Relaxed crystal structures

Sr8ON4 (F-43m), relaxed in r2SCAN+rVV10:
{"group": "F-43m", "cell": {"a": 10.899}, "sites": [["Sr", "16e", 0.1337, 0.1337, 0.1337], ["Sr", "16e", 0.6107, 0.6107, 0.6107], ["O", "4a", 0, 0, 0], ["N", "16e", 0.377, 0.377, 0.377]]}

Sr2PdO3 (Imm2), relaxed in r2SCAN+rVV10:
{"group": "Im2m", "cell": {"a": 3.975, "b": 3.514, "c": 12.786}, "sites": [["Sr", "4c", 0, 0, 0.3526], ["Pd", "2a", 0, -0.0209, 0], ["O", "4c", 0, -0.0141, 0.1603], ["O", "2b", 0.5, 0.0265, 0]]}

Sr2PtO3 (Imm2), relaxed in r2SCAN+rVV10:
{"group": "Im2m", "cell": {"a": 3.957, "b": 3.573, "c": 12.794}, "sites": [["Sr", "4c", 0, 0, 0.3525], ["Pt", "2a", 0, -0.0349, 0], ["O", "4c", 0, -0.0217, 0.1611], ["O", "2b", 0.5, 0.0429, 0]]}

Sr2PdO3 (Pmm2), relaxed in r2SCAN+rVV10:
{"group": "Pmm2", "cell": {"a": 3.949, "b": 12.983, "c": 3.518}, "sites": [["Sr", "1c", 0.5, 0, 0.5], ["Sr", "2h", 0.5, 0.3014, 0.5336], ["Sr", "1b", 0, 0.5, 0.0298], ["Pd", "2g", 0, 0.1575, -0.0004], ["O", "1a", 0, 0, -0.0558], ["O", "2h", 0.5, 0.1555, 0.0713], ["O", "2g", 0, 0.3135, 0.0215], ["O", "1d", 0.5, 0.5, 0.5255]]}

Sr2PtO3 (Pmm2), relaxed in r2SCAN+rVV10:
{"group": "Pmm2", "cell": {"a": 3.948, "b": 12.97, "c": 3.572}, "sites": [["Sr", "1c", 0.5, 0, 0.5], ["Sr", "2h", 0.5, 0.3015, 0.538], ["Sr", "1b", 0, 0.5, 0.0345], ["Pt", "2g", 0, 0.158, -0.0042], ["O", "1a", 0, 0, -0.0686], ["O", "2h", 0.5, 0.1552, 0.0811], ["O", "2g", 0, 0.3143, 0.0264], ["O", "1d", 0.5, 0.5, 0.5295]]}

Sr2PtO3 (Ama2), relaxed in r2SCAN+rVV10:
{"group": "Ama2", "cell": {"a": 3.903, "b": 27.254, "c": 3.598}, "sites": [["Pt", "4b", 0.25, 0.0426, -0.02], ["O", "4b", 0.25, -0.0325, 0.0436], ["O", "4b", 0.25, 0.1169, -0.0411], ["Sr", "4b", 0.25, 0.2046, -0.0267], ["O", "4b", 0.25, 0.2974, -0.0291], ["Sr", "4b", 0.25, 0.3923, -0.0197]]}

Sr2PtO3 (Imm2), relaxed in r2SCAN+rVV10:
{"group": "Imm2", "cell": {"a": 3.948, "b": 64.587, "c": 3.566}, "sites": [["Pt", "2a", 0, 0, -0.008], ["O", "2b", 0.5, 0, 0.0888], ["O", "4d", 0, 0.0312, 0.0765], ["Sr", "4d", 0.5, 0.0308, 0.5462], ["Pt", "4d", 0, 0.0625, -0.0195], ["O", "4d", 0.5, 0.0615, 0.0693], ["O", "4d", 0, 0.094, -0.0159], ["Sr", "4d", 0.5, 0.0913, 0.5121], ["Sr", "4d", 0, 0.1313, 0.0048], ["O", "4d", 0.5, 0.1312, 0.4982], ["O", "4d", 0, 0.1687, -0.0113], ["Sr", "4d", 0.5, 0.1709, 0.5105], ["Pt", "4d", 0, 0.2005, -0.026], ["O", "4d", 0.5, 0.2001, 0.0531], ["Sr", "4d", 0.5, 0.2296, 0.5076], ["O", "4d", 0, 0.2324, -0.0132]]}

Sr3P2O (P4/mbm), relaxed in r2SCAN:
{"group": "P4/mbm", "cell": {"a": 7.554, "c": 4.783}, "sites": [["Sr", "2a", 0, 0, 0], ["Sr", "4h", 0.1832, 0.6832, 0.5], ["P", "4g", 0.3948, 0.8948, 0], ["O", "2b", 0, 0, 0.5]]}

Sr3P2O (P4/mbm), relaxed in r2SCAN+rVV10:
{"group": "P4/mbm", "cell": {"a": 7.519, "c": 4.768}, "sites": [["Sr", "2a", 0, 0, 0], ["Sr", "4h", 0.1832, 0.6832, 0.5], ["P", "4g", 0.3945, 0.8945, 0], ["O", "2b", 0, 0, 0.5]]}

Sr2AuO3 (C2/m), relaxed in r2SCAN:
{"group": "C2/m", "cell": {"a": 13.309, "b": 3.494, "c": 8.88, "beta": 109.44}, "sites": [["Sr", "4i", 0.3526, 0, 0.1841], ["Sr", "4i", 0.3558, 0, 0.6717], ["Au", "2a", 0, 0, 0], ["Au", "2c", 0, 0, 0.5], ["O", "4i", 0.0023, 0, 0.7771], ["O", "4i", 0.1617, 0, 0.0843], ["O", "4i", 0.1638, 0, 0.5815]]}

Sr5Au2O7 (C2/m), relaxed in r2SCAN:
{"group": "C2/m", "cell": {"a": 30.605, "b": 3.503, "c": 8.658, "beta": 98.16}, "sites": [["Sr", "4i", 0.0007, 0.5, 0.251], ["Sr", "4i", 0.0834, 0, 0.0355], ["Sr", "4i", 0.0837, 0, 0.548], ["Sr", "4i", 0.2059, 0, 0.097], ["Sr", "4i", 0.2069, 0, 0.6093], ["Au", "4i", 0.1458, 0.5, 0.3232], ["Au", "4i", 0.146, 0.5, 0.8229], ["O", "2a", 0, 0, 0], ["O", "2c", 0, 0, 0.5], ["O", "4i", 0.1456, 0.5, 0.5526], ["O", "4i", 0.1449, 0.5, 0.0931], ["O", "4i", 0.0787, 0.5, 0.2904], ["O", "4i", 0.0776, 0.5, 0.7885], ["O", "4i", 0.2131, 0.5, 0.3565], ["O", "4i", 0.2144, 0.5, 0.8571]]}

Sr2AuO3 (C2/m), relaxed in r2SCAN+rVV10:
{"group": "C2/m", "cell": {"a": 13.301, "b": 3.459, "c": 8.8, "beta": 109.25}, "sites": [["Sr", "4i", 0.3525, 0, 0.183], ["Sr", "4i", 0.3554, 0, 0.6715], ["Au", "2a", 0, 0, 0], ["Au", "2c", 0, 0, 0.5], ["O", "4i", 0.0017, 0, 0.7744], ["O", "4i", 0.1617, 0, 0.0828], ["O", "4i", 0.1639, 0, 0.5818]]}
